Relaxed structures from a DFT study of these cases:
- a layer of atomic H on the Si-terminated C54-TiSi2(111) surface; axes a < b < c, 10.3 H atoms/nm²
- subsurface interstitial H under the Si-terminated C54-TiSi2(111) surface; axes a < b < c
- inward diffusion of H at the Si-terminated C54-TiSi2(111) surface; axes a < b < c
- outward diffusion of H at the Si-terminated C54-TiSi2(111) surface; axes a < b < c
- the transition state for diffusion of H into the Si-terminated C54-TiSi2(111) surface; axes a < b < c

They can include metastable forms, forms that only their symmetry keeps from distorting, and reference structures, such as a clean host or a free molecule. Many lattices were held, and may come from another functional. Learned potentials proposed many of the starting structures, and made any amorphous part.

A slab (7 H, 36 Si and 18 Ti atoms), relaxed in rev-vdW-DF2 with the first 15 atoms held:
61
Lattice="7.6399 0 0 -3.5942 8.9087 0 0 0 24.4" pbc="T T F"
Si 1.923 2.756 5.5
Si -1.822 5.725 5.5
Si 2.073 8.695 5.5
Si 4.988 2.775 6.434
Si 1.243 5.744 6.434
Si -2.502 8.714 6.434
Ti 3.425 0.784 6.756
Ti -0.319 3.754 6.756
Ti 3.576 6.724 6.756
Ti 6.49 0.804 7.689
Ti 2.746 3.773 7.689
Ti -0.999 6.743 7.689
Si 1.183 1.783 8.011
Si 5.079 4.752 8.011
Si 1.334 7.722 8.011
Si 4.268 1.831 8.931
Si 0.536 4.795 8.907
Si 4.395 7.812 8.911
Si -1.1 2.883 9.211
Si 2.799 5.843 9.203
Si -0.946 8.816 9.217
Si 1.964 2.844 10.137
Si -1.914 5.941 10.066
Si 2.109 8.797 10.143
Ti 0.396 0.876 10.515
Ti 4.288 3.841 10.508
Ti 0.53 6.806 10.5
H -0.649 5.651 11.261
Ti 3.457 0.889 11.446
Ti 3.61 6.838 11.435
Ti -0.279 3.863 11.456
Si 5.782 1.837 11.686
Si 2.063 4.798 11.694
Si -1.719 7.85 11.776
Si 1.252 1.899 12.694
Si 5.139 4.84 12.722
Si 1.395 7.842 12.698
Si 3.528 2.952 12.956
Si 3.691 8.886 12.994
Si -0.206 5.896 13.112
Si -1.038 2.884 13.715
Si 2.833 5.871 13.737
Si -0.853 8.83 13.917
Ti 5.036 0.978 14.255
Ti 1.239 3.938 14.301
Ti -2.491 6.876 14.31
Ti 0.51 0.931 15.231
Ti 4.368 3.91 15.18
Si 2.77 2.082 15.285
Ti 0.584 6.964 15.254
Si -1.018 5.089 15.525
Si 2.893 8.037 15.482
Si -1.019 2.756 16.066
Si 2.811 5.707 16.097
H 3.556 2.8 16.538
Si -1.661 7.86 16.497
H 7.143 0.113 16.625
H -0.051 5.77 16.649
H 1.716 0.576 16.673
H -0.089 8.115 16.665
H -2.039 7.414 17.88

A slab (7 H, 36 Si and 18 Ti atoms), relaxed in rev-vdW-DF2 with the first 15 atoms held:
61
Lattice="7.6399 0 0 -3.5942 8.9087 0 0 0 24.4" pbc="T T F"
Si 1.923 2.756 5.5
Si -1.822 5.725 5.5
Si 2.073 8.695 5.5
Si 4.988 2.775 6.434
Si 1.243 5.744 6.434
Si -2.502 8.714 6.434
Ti 3.425 0.784 6.756
Ti -0.319 3.754 6.756
Ti 3.576 6.724 6.756
Ti 6.49 0.804 7.689
Ti 2.746 3.773 7.689
Ti -0.999 6.743 7.689
Si 1.183 1.783 8.011
Si 5.079 4.752 8.011
Si 1.334 7.722 8.011
Si 4.261 1.825 8.929
Si 0.514 4.805 8.927
Si 4.41 7.767 8.928
Si -1.106 2.866 9.2
Si 2.792 5.835 9.207
Si -0.95 8.795 9.22
Si 1.951 2.846 10.132
Si 2.107 8.785 10.13
Si -1.806 5.843 10.154
Ti 0.395 0.865 10.51
Ti 4.28 3.842 10.498
Ti 0.535 6.806 10.511
Ti 3.442 0.888 11.432
Ti -0.298 3.874 11.41
Ti 3.597 6.842 11.421
Si 5.783 1.835 11.684
Si 2.035 4.809 11.699
Si -1.703 7.802 11.763
Si 1.221 1.919 12.695
Si 5.14 4.883 12.692
Si 1.395 7.853 12.691
Si 3.525 2.96 12.923
Si -0.236 5.91 13.001
Si 3.691 8.883 12.999
Si -1.067 2.956 13.664
Si 2.825 5.904 13.724
Si -0.872 8.838 13.892
Ti 5.028 0.99 14.225
Ti 1.226 3.982 14.332
Ti -2.485 6.876 14.354
Ti 4.365 3.905 15.117
Ti 0.598 6.958 15.139
Ti 0.522 0.942 15.227
Si 2.758 2.094 15.257
Si 2.882 8.068 15.476
H 0.363 5.178 15.771
Si 6.525 2.714 15.969
Si -1.298 5.263 16.065
Si 2.932 5.762 16.097
H 3.562 2.83 16.502
Si -1.604 7.924 16.511
H 7.159 0.103 16.631
H 1.809 0.686 16.611
H -0.026 8.097 16.64
H -1.085 5.353 17.56
H -1.977 7.607 17.93

A slab (7 H, 36 Si and 18 Ti atoms), relaxed in rev-vdW-DF2 with the first 15 atoms held:
61
Lattice="7.6399 0 0 -3.5942 8.9087 0 0 0 24.4" pbc="T T F"
Si 1.923 2.756 5.5
Si -1.822 5.725 5.5
Si 2.073 8.695 5.5
Si 4.988 2.775 6.434
Si 1.243 5.744 6.434
Si -2.502 8.714 6.434
Ti 3.425 0.784 6.756
Ti -0.319 3.754 6.756
Ti 3.576 6.724 6.756
Ti 6.49 0.804 7.689
Ti 2.746 3.773 7.689
Ti -0.999 6.743 7.689
Si 1.183 1.783 8.011
Si 5.079 4.752 8.011
Si 1.334 7.722 8.011
Si 4.259 1.829 8.923
Si 0.514 4.81 8.926
Si 4.415 7.765 8.929
Si -1.101 2.872 9.199
Si 2.797 5.835 9.203
Si -0.948 8.798 9.221
Si 1.956 2.845 10.13
Si 2.103 8.778 10.133
Si -1.803 5.842 10.158
Ti 0.391 0.871 10.495
Ti 4.278 3.837 10.5
Ti 0.537 6.808 10.52
Ti 3.446 0.876 11.444
Ti -0.302 3.873 11.428
Ti 3.586 6.83 11.431
Si 5.764 1.854 11.648
Si 2.028 4.801 11.681
Si -1.715 7.798 11.754
Si 1.258 1.917 12.664
Si 5.14 4.862 12.683
Si 1.403 7.84 12.719
Si 7.242 0.065 12.855
Si 3.532 2.958 12.941
Si -0.219 5.914 12.998
Si -1.054 2.9 13.685
Si 2.806 5.868 13.714
Si -0.87 8.811 13.9
Ti 5.014 0.995 14.237
Ti 1.22 3.932 14.296
Ti -2.492 6.833 14.329
H 3.893 8.159 14.578
Ti 0.455 0.858 15.21
Ti 4.327 3.884 15.179
Ti 0.534 6.924 15.229
Si 2.73 2.048 15.27
Si -1.026 5.024 15.482
Si 2.615 8.162 15.788
Si -1.078 2.694 16.033
Si 2.805 5.723 16.052
H 3.491 2.787 16.533
Si -1.667 7.805 16.519
H 1.736 0.54 16.622
H -0.078 5.71 16.621
H -0.099 8.045 16.67
H 7.195 0.003 16.79
H -2.026 7.408 17.922

A slab (7 H, 36 Si and 18 Ti atoms), relaxed in rev-vdW-DF2 with the first 15 atoms held:
61
Lattice="7.6399 0 0 -3.5942 8.9087 0 0 0 24.4" pbc="T T F"
Si 1.923 2.756 5.5
Si -1.822 5.725 5.5
Si 2.073 8.695 5.5
Si 4.988 2.775 6.434
Si 1.243 5.744 6.434
Si -2.502 8.714 6.434
Ti 3.425 0.784 6.756
Ti -0.319 3.754 6.756
Ti 3.576 6.724 6.756
Ti 6.49 0.804 7.689
Ti 2.746 3.773 7.689
Ti -0.999 6.743 7.689
Si 1.183 1.783 8.011
Si 5.079 4.752 8.011
Si 1.334 7.722 8.011
Si 4.26 1.828 8.926
Si 0.516 4.806 8.927
Si 4.414 7.77 8.928
Si -1.101 2.87 9.205
Si 2.795 5.835 9.196
Si -0.947 8.801 9.217
Si 1.953 2.842 10.133
Si -1.797 5.835 10.144
Si 2.108 8.784 10.131
Ti 0.39 0.867 10.516
Ti 4.276 3.839 10.502
Ti 0.538 6.809 10.514
Ti 3.448 0.888 11.443
Ti -0.304 3.872 11.441
Ti 3.593 6.82 11.415
Si 5.77 1.848 11.652
Si 2.026 4.804 11.689
Si -1.685 7.787 11.727
Si 1.255 1.935 12.666
Si 5.123 4.914 12.672
Si 1.427 7.863 12.684
Si 3.53 2.968 12.938
Si 3.793 8.808 12.937
Si -0.219 5.938 13.003
Si -1.162 3.072 13.701
Si 2.81 5.868 13.732
H 6.804 1.28 13.94
Si -0.859 8.827 13.887
Ti 5.039 0.989 14.244
Ti 1.212 3.939 14.307
Ti -2.517 6.897 14.318
Ti 0.498 0.905 15.234
Ti 4.364 3.903 15.17
Ti 0.568 6.974 15.215
Si 2.76 2.068 15.252
Si -1.024 5.126 15.526
Si 2.874 8.02 15.529
Si -0.965 2.822 16.067
Si 2.787 5.693 16.091
H 3.577 2.74 16.509
Si -1.651 7.877 16.498
H -0.04 5.826 16.633
H -0.079 8.134 16.63
H 7.137 0.101 16.661
H 1.73 0.596 16.673
H -2.004 7.429 17.886

A slab (7 H, 36 Si and 18 Ti atoms), relaxed in rev-vdW-DF2 with the first 15 atoms held:
61
Lattice="7.6399 0 0 -3.5942 8.9087 0 0 0 24.4" pbc="T T F"
Si 1.923 2.756 5.5
Si -1.822 5.725 5.5
Si 2.073 8.695 5.5
Si 4.988 2.775 6.434
Si 1.243 5.744 6.434
Si -2.502 8.714 6.434
Ti 3.425 0.784 6.756
Ti -0.319 3.754 6.756
Ti 3.576 6.724 6.756
Ti 6.49 0.804 7.689
Ti 2.746 3.773 7.689
Ti -0.999 6.743 7.689
Si 1.183 1.783 8.011
Si 5.079 4.752 8.011
Si 1.334 7.722 8.011
Si 4.259 1.831 8.917
Si 0.523 4.817 8.925
Si 4.416 7.768 8.927
Si -1.091 2.891 9.172
Si 2.8 5.839 9.205
Si -0.948 8.8 9.219
Si 1.944 2.845 10.134
Si 2.116 8.765 10.117
Si -1.805 5.843 10.155
Ti 0.388 0.859 10.51
Ti 4.271 3.837 10.502
Ti 0.537 6.808 10.522
Ti 3.45 0.89 11.448
Ti -0.291 3.878 11.429
Ti 3.585 6.838 11.44
Si 5.799 1.91 11.532
Si 2.031 4.798 11.687
Si -1.699 7.791 11.755
H 4.957 0.613 12.462
Si 1.238 1.897 12.682
Si 5.135 4.856 12.685
Si 1.429 7.695 12.772
Si 3.503 2.971 12.957
Si -0.265 5.897 13.009
Si 3.729 8.863 13.007
Si -1.059 2.849 13.663
Si 2.847 5.805 13.751
Si -0.902 8.816 13.906
Ti 5.01 0.952 14.251
Ti 1.212 3.913 14.294
Ti -2.516 6.862 14.31
Ti 0.498 0.916 15.236
Ti 4.343 3.899 15.177
Ti 0.562 6.937 15.216
Si 2.758 2.065 15.297
Si -1.033 5.069 15.473
Si 2.873 8.026 15.486
Si -1.047 2.746 16.027
Si 2.791 5.7 16.113
H 3.52 2.812 16.548
Si -1.668 7.83 16.493
H 7.125 0.094 16.633
H -0.063 5.738 16.604
H -0.095 8.087 16.641
H 1.706 0.546 16.676
H -2.034 7.371 17.874

A slab (7 H, 36 Si and 18 Ti atoms), relaxed in rev-vdW-DF2 with the first 15 atoms held:
61
Lattice="7.6399 0 0 -3.5942 8.9087 0 0 0 24.4" pbc="T T F"
Si 1.923 2.756 5.5
Si -1.822 5.725 5.5
Si 2.073 8.695 5.5
Si 4.988 2.775 6.434
Si 1.243 5.744 6.434
Si -2.502 8.714 6.434
Ti 3.425 0.784 6.756
Ti -0.319 3.754 6.756
Ti 3.576 6.724 6.756
Ti 6.49 0.804 7.689
Ti 2.746 3.773 7.689
Ti -0.999 6.743 7.689
Si 1.183 1.783 8.011
Si 5.079 4.752 8.011
Si 1.334 7.722 8.011
Si 4.257 1.833 8.918
Si 0.521 4.815 8.922
Si 4.421 7.764 8.926
Si -1.092 2.885 9.18
Si 2.803 5.837 9.2
Si -0.944 8.807 9.214
Si 1.943 2.846 10.133
Si 2.127 8.748 10.136
Si -1.807 5.842 10.154
Ti 0.403 0.852 10.501
Ti 4.272 3.835 10.509
Ti 0.528 6.815 10.51
Ti -0.301 3.871 11.433
Ti 3.597 6.833 11.433
Ti 3.449 0.912 11.463
Si 5.846 1.841 11.543
Si 2.002 4.846 11.651
Si -1.699 7.796 11.753
Si 1.226 1.867 12.696
Si 5.156 4.842 12.701
Si 1.39 7.835 12.7
H 4.42 1.697 12.777
Si 3.363 3.124 12.937
Si -0.234 5.924 12.992
Si 3.682 8.869 12.992
Si -1.062 2.859 13.68
Si 2.797 5.873 13.735
Si -0.889 8.813 13.911
Ti 5.029 0.952 14.304
Ti 1.203 3.932 14.29
Ti -2.521 6.866 14.302
Ti 0.494 0.915 15.23
Ti 4.344 3.908 15.176
Ti 0.562 6.939 15.216
Si 2.752 2.078 15.283
Si -1.031 5.075 15.47
Si 2.887 8.006 15.482
Si -1.038 2.753 16.04
Si 2.79 5.691 16.101
H 3.51 2.828 16.538
Si -1.67 7.832 16.487
H 7.122 0.1 16.622
H -0.067 5.754 16.607
H -0.097 8.091 16.637
H 1.696 0.543 16.675
H -2.044 7.374 17.867
